Relaxed surfaces of BaSb5Ac7Te2Se (Pmmm)

Miller indices refer to the conventional cell with roughly a = 4.8 Å, b = 6.7 Å, c = 19.0 Å. A slab's termination, or an adsorbate's site, needn't be the most stable one. Unless it was free, the lattice is the bulk crystal's, which may come from another functional.

A (010) slab with Ac5BaSb2Se2Te2 beyond the crystal's formula (Ac12Ba2Sb7Se3Te4), relaxed in r2SCAN+rVV10:
28
Lattice="4.75 0 0 0 19.0268 0 0 0 29.2646" pbc="T T F"
Ac 2.375 7.477 8.183
Se 0 9.204 8.189
Te 2.375 2.452 11.154
Sb 2.375 11.879 11.232
Te 2.375 16.501 11.205
Ba 0 18.985 11.241
Ac 0 4.816 11.294
Sb 2.375 7.163 11.337
Ac 0 9.572 11.348
Ac 0 14.119 11.471
Sb 0 0 14.632
Ac 2.375 2.393 14.6
Sb 0 4.826 14.556
Se 0 9.513 14.632
Ac 2.375 11.78 14.606
Ac 2.375 7.247 14.658
Sb 0 14.201 14.708
Ac 2.375 16.634 14.665
Ac 0 4.908 17.793
Ac 0 9.455 17.916
Sb 2.375 11.863 17.928
Ba 0 0.042 18.024
Sb 2.375 7.148 18.032
Ac 0 14.21 17.971
Te 2.375 2.526 18.06
Te 2.375 16.575 18.111
Se 0 9.823 21.076
Ac 2.375 11.55 21.081

A (010) slab with Ac8Ba2Se4Te4 beyond the crystal's formula (Ac22Ba4Sb10Se6Te8), relaxed in r2SCAN+rVV10:
50
Lattice="9.5 0 0 0 19.0268 0 0 0 29.2646" pbc="T T F"
Ac 7.125 10.423 9.199
Se 0.226 11.75 9.278
Se 4.524 11.75 9.278
Te 7.125 2.514 11.131
Sb 7.125 7.533 11.075
Te 2.375 2.546 11.156
Sb 2.375 7.158 11.234
Te 7.125 16.315 11.236
Te 2.375 16.354 11.221
Ba 0.003 18.973 11.259
Ba 4.747 18.973 11.259
Ac 4.787 4.985 11.393
Ac 9.463 4.985 11.393
Ac 0.037 13.908 11.382
Ac 4.713 13.908 11.382
Ac 0.357 9.681 11.61
Ac 4.393 9.681 11.61
Ac 7.125 7.324 14.539
Sb 0 0 14.632
Sb 4.75 0 14.632
Ac 2.375 2.444 14.61
Ac 7.125 2.432 14.6
Sb 4.758 4.848 14.598
Sb 9.492 4.848 14.598
Se 0 9.513 14.632
Se 4.75 9.513 14.632
Ac 7.125 11.743 14.59
Ac 2.375 7.284 14.674
Ac 2.375 11.703 14.725
Sb 0.008 14.178 14.666
Sb 4.742 14.178 14.666
Ac 2.375 16.595 14.665
Ac 7.125 16.582 14.655
Ac 5.107 9.345 17.654
Ac 9.143 9.345 17.654
Ac 4.787 5.119 17.882
Ac 9.463 5.119 17.882
Ac 0.037 14.041 17.872
Ac 4.713 14.041 17.872
Ba 4.753 0.053 18.006
Ba 9.497 0.053 18.006
Te 2.375 2.712 18.029
Te 7.125 2.673 18.043
Sb 7.125 11.868 18.03
Te 2.375 16.512 18.134
Te 7.125 16.481 18.109
Sb 2.375 11.493 18.19
Se 4.976 7.276 19.987
Se 9.274 7.276 19.987
Ac 2.375 8.604 20.066

A (010) slab with Ac12Ba2Sb4Se4Te4 beyond the crystal's formula (Ac26Ba4Sb14Se6Te8), relaxed in r2SCAN+rVV10:
58
Lattice="4.75 0 0 0 38.0536 0 0 0 29.2646" pbc="T T F"
Ac 2.375 26.378 8.042
Se 0 28.112 8.019
Se 0 9.52 8.324
Ac 2.375 11.648 8.349
Ac 2.375 7.389 8.368
Sb 2.375 30.935 11.082
Ba 0 0.004 11.238
Te 2.375 2.5 11.191
Te 2.375 16.506 11.208
Ba 0 18.991 11.241
Te 2.375 21.478 11.165
Sb 2.375 26.191 11.195
Ac 0 28.615 11.157
Te 2.375 35.568 11.172
Ac 0 4.887 11.31
Ac 0 23.833 11.305
Ac 0 14.131 11.356
Ac 0 33.178 11.396
Sb 2.375 7.182 11.52
Sb 2.375 11.823 11.494
Ac 0 9.505 11.584
Se 0 28.547 14.41
Ac 2.375 26.264 14.506
Ac 2.375 30.815 14.463
Sb 0 0 14.632
Ac 2.375 2.4 14.625
Sb 0 4.824 14.63
Ac 2.375 16.624 14.647
Sb 0 19.027 14.632
Ac 2.375 21.43 14.618
Sb 0 23.863 14.577
Sb 0 33.23 14.634
Ac 2.375 35.654 14.64
Sb 0 14.19 14.687
Ac 2.375 7.238 14.801
Ac 2.375 11.789 14.759
Se 0 9.507 14.855
Ac 0 28.549 17.681
Sb 2.375 30.871 17.744
Sb 2.375 26.231 17.77
Ac 0 4.875 17.869
Ac 0 23.922 17.909
Ac 0 14.22 17.96
Ba 0 19.062 18.024
Ac 0 33.167 17.955
Ba 0 38.05 18.026
Te 2.375 2.486 18.093
Ac 0 9.439 18.108
Sb 2.375 11.863 18.069
Te 2.375 16.576 18.1
Te 2.375 21.547 18.057
Te 2.375 35.553 18.074
Sb 2.375 7.119 18.183
Ac 2.375 26.406 20.916
Se 0 28.534 20.94
Ac 2.375 30.664 20.896
Se 0 9.941 21.245
Ac 2.375 11.675 21.223

A (010) slab with Ac10Sb5Se3 beyond the crystal's formula (Ac17BaSb10Se4Te2), relaxed in r2SCAN+rVV10:
34
Lattice="4.75 0 0 0 19.0268 0 0 0 35.9969" pbc="T T F"
Ac 2.375 7.261 8.426
Se 0 9.072 8.525
Ac 0 4.803 11.476
Sb 2.375 7.157 11.593
Ac 0 9.487 11.587
Sb 0 14.204 14.442
Sb 0 19.015 14.472
Ac 2.375 11.845 14.608
Ac 2.375 16.62 14.619
Ac 2.375 2.353 14.669
Sb 0 4.799 14.766
Ac 2.375 7.197 14.838
Se 0 9.507 14.781
Sb 2.375 11.822 17.848
Ac 0 14.127 17.892
Te 2.375 16.531 17.945
Ba 0 0 17.998
Ac 0 9.513 17.998
Te 2.375 2.495 18.051
Ac 0 4.9 18.105
Sb 2.375 7.205 18.149
Se 0 9.519 21.216
Ac 2.375 11.83 21.159
Sb 0 14.228 21.231
Ac 2.375 16.673 21.327
Ac 2.375 2.407 21.377
Ac 2.375 7.182 21.389
Sb 0 0.012 21.525
Sb 0 4.823 21.555
Ac 0 9.539 24.41
Sb 2.375 11.87 24.404
Ac 0 14.224 24.521
Se 0 9.955 27.472
Ac 2.375 11.766 27.571

A (010) slab with Ac12Sb7Se3 beyond the crystal's formula (Ac19BaSb12Se4Te2), relaxed in r2SCAN+rVV10:
38
Lattice="4.75 0 0 0 19.0268 0 0 0 35.9969" pbc="T T F"
Ac 2.375 7.146 8.313
Se 0 8.899 8.28
Sb 2.375 11.929 11.273
Ac 0 4.811 11.376
Ac 0 9.543 11.369
Sb 2.375 7.151 11.482
Ac 0 14.146 11.5
Sb 0 0.009 14.442
Ac 2.375 2.361 14.646
Sb 0 4.802 14.643
Ac 2.375 16.683 14.613
Ac 2.375 7.194 14.741
Se 0 9.51 14.692
Ac 2.375 11.788 14.653
Sb 0 14.215 14.686
Ba 0 0 17.998
Te 2.375 2.494 18.009
Ac 0 4.892 17.983
Sb 2.375 7.201 18.044
Ac 0 9.513 17.998
Sb 2.375 11.825 17.953
Ac 0 14.135 18.014
Te 2.375 16.532 17.987
Sb 0 4.812 21.311
Ac 2.375 7.239 21.344
Se 0 9.517 21.305
Ac 2.375 11.832 21.256
Ac 2.375 2.344 21.384
Sb 0 14.225 21.354
Ac 2.375 16.666 21.351
Sb 0 19.018 21.555
Ac 0 4.881 24.497
Sb 2.375 11.876 24.515
Ac 0 9.484 24.628
Ac 0 14.216 24.621
Sb 2.375 7.098 24.724
Se 0 10.128 27.717
Ac 2.375 11.881 27.684

A (010) slab with Ac14Sb7Se3 beyond the crystal's formula (Ac21BaSb12Se4Te2), relaxed in r2SCAN+rVV10:
40
Lattice="4.75 0 0 0 19.0268 0 0 0 35.9969" pbc="T T F"
Ac 2.375 7.375 8.334
Se 0 9.513 8.267
Ac 2.375 11.652 8.334
Ac 0 4.953 11.259
Ac 0 14.074 11.259
Sb 2.375 7.191 11.486
Ac 0 9.513 11.51
Sb 2.375 11.835 11.486
Sb 0 0 14.446
Ac 2.375 2.353 14.638
Sb 0 4.788 14.598
Sb 0 14.239 14.598
Ac 2.375 16.674 14.638
Ac 2.375 7.192 14.72
Ac 2.375 11.835 14.72
Se 0 9.513 14.776
Ba 0 0 17.998
Te 2.375 2.491 17.998
Ac 0 4.889 17.998
Sb 2.375 7.196 17.998
Ac 0 9.513 17.998
Sb 2.375 11.831 17.998
Ac 0 14.137 17.998
Te 2.375 16.536 17.998
Se 0 9.513 21.221
Ac 2.375 7.192 21.276
Ac 2.375 11.835 21.276
Ac 2.375 2.353 21.359
Sb 0 4.788 21.399
Sb 0 14.239 21.399
Ac 2.375 16.674 21.359
Sb 0 0 21.551
Sb 2.375 7.191 24.511
Ac 0 9.513 24.487
Sb 2.375 11.835 24.511
Ac 0 4.953 24.738
Ac 0 14.074 24.738
Ac 2.375 7.375 27.662
Se 0 9.513 27.73
Ac 2.375 11.652 27.662

A (010) slab with Ac7BaSb2Se2Te2 beyond the crystal's formula (Ac14Ba2Sb7Se3Te4), relaxed in r2SCAN+rVV10:
30
Lattice="4.75 0 0 0 19.0268 0 0 0 29.2646" pbc="T T F"
Ac 2.375 7.38 8.2
Se 0 9.513 8.175
Ac 2.375 11.647 8.2
Ba 0 0 11.237
Te 2.375 2.491 11.184
Te 2.375 16.536 11.184
Ac 0 4.872 11.299
Ac 0 14.155 11.299
Sb 2.375 7.18 11.352
Ac 0 9.513 11.421
Sb 2.375 11.847 11.352
Sb 0 0 14.632
Ac 2.375 2.408 14.632
Sb 0 4.831 14.632
Ac 2.375 7.232 14.632
Se 0 9.513 14.632
Ac 2.375 11.795 14.632
Sb 0 14.196 14.632
Ac 2.375 16.618 14.632
Ac 0 9.513 17.844
Sb 2.375 7.18 17.912
Sb 2.375 11.847 17.912
Ba 0 0 18.028
Ac 0 4.872 17.965
Ac 0 14.155 17.965
Te 2.375 2.491 18.081
Te 2.375 16.536 18.081
Ac 2.375 7.38 21.065
Se 0 9.513 21.089
Ac 2.375 11.647 21.065

A (010) slab with Ac3BaSe2 beyond the crystal's formula (Ac17Ba3Sb10Se4Te4), relaxed in r2SCAN+rVV10:
38
Lattice="4.75 0 0 0 19.0268 0 0 0 35.9969" pbc="T T F"
Ac 2.375 7.771 8.33
Se 0 9.573 8.527
Ba 0 0.144 11.218
Te 2.375 2.57 11.157
Ac 0 4.979 11.385
Sb 2.375 7.357 11.471
Ac 0 9.69 11.611
Sb 0 14.19 14.482
Sb 0 19.003 14.527
Ac 2.375 2.422 14.604
Sb 0 4.845 14.667
Ac 2.375 11.847 14.687
Ac 2.375 16.561 14.67
Ac 2.375 7.26 14.756
Se 0 9.538 14.795
Sb 2.375 11.834 17.928
Ba 0 0 17.998
Te 2.375 2.48 18.015
Ac 0 4.887 18.033
Ac 0 9.513 17.998
Ac 0 14.139 17.964
Te 2.375 16.547 17.981
Sb 2.375 7.193 18.069
Se 0 9.488 21.201
Ac 2.375 11.766 21.241
Ac 2.375 2.465 21.327
Ac 2.375 7.179 21.31
Sb 0 14.182 21.329
Ac 2.375 16.604 21.392
Sb 0 0.024 21.47
Sb 0 4.837 21.515
Ac 0 9.337 24.385
Sb 2.375 11.67 24.526
Ac 0 14.048 24.612
Te 2.375 16.457 24.839
Ba 0 18.882 24.779
Se 0 9.453 27.47
Ac 2.375 11.256 27.667
